Crystal record: Ra2TeH2 (I4/mmm)

The starting structure is a guess, made by putting other elements into another crystal's structure, with its cell estimated from like compounds, by learned potentials and a fit to DFT's volumes.

We optimised the atoms and lattice with plane-wave HSE06 in VASP, keeping the symmetry. We then ran TPSS (VASP) on the result. For comparison we relaxed it with r2SCAN (VASP) and the machine-learned potential PET-MAD-S 1.6.

Computing times, on virtual CPUs of a shared Intel Xeon server
Method | k-points | One run
HSE06 (VASP) | 4×4×4 | 4.2 min on 6 CPUs
r2SCAN (VASP) | 6×6×6 | 2.3 min on 1 CPU
TPSS (VASP) | 6×6×6 | 4.1 min on 1 CPU
TASK (VASP) | 6×6×6 | 2.3 min on 1 CPU
HSEsol (VASP) | 4×4×4 | 2.8 min on 8 CPUs
PET-MAD-S 1.6 | n/a | under 1 s on 1 CPU
One run is the wall time to compute the 5-atom cell from scratch, at fixed geometry with those k-points, plus any analysis of its bands, orbitals and charges, which differs between methods. Semilocal runs correct the energies, forces and stresses of HSE06 (VASP) and HSEsol (VASP) for a coarse k-mesh, and a single run's time leaves them out.

Spin-orbit coupling is left out of the properties listed below, though the crystal holds Ra and Te. The HSE06 k-mesh is coarse, which can put its gap about 0.05 eV off.

{"space_group": "I4/mmm (No. 139)", "abc_angstrom": [4.499, 4.499, 14.46], "angles": [90, 90, 90], "sites": [["H", "4d", 0, 0.5, 0.25], ["Te", "2a", 0, 0, 0], ["Ra", "4e", 0, 0, 0.3597]]}

Ra has 4 H at 2.75 and 4 Te at 3.77 Å.

Property | Method and value
Band gap (eV) | HSE06 gives 2.55, r2SCAN gives 2.20, TPSS gives 1.87
Formation energy (eV/atom) | HSE06 gives −1.044, r2SCAN gives −1.126, PET-MAD-S 1.6 gives −1.055
Volume per atom (Å³) | HSE06 gives 29.27, r2SCAN gives 29.58, PET-MAD-S 1.6 gives 30.76
Bulk modulus (GPa) | PET-MAD-S 1.6 gives 29
Harmonic-mean electron mass (m_e) | r2SCAN gives 0.395, TPSS gives 0.374
Shear modulus (GPa) | PET-MAD-S 1.6 gives 12

In HSE06 the gap is nearly direct; the valence edge is mainly Te p; the conduction edge is mainly Ra d. TASK in the program VASP disagrees on the band gap, giving 3.29 eV.

At 0 K, PBEsol in the program VASP finds no imaginary vibration at the zone centre.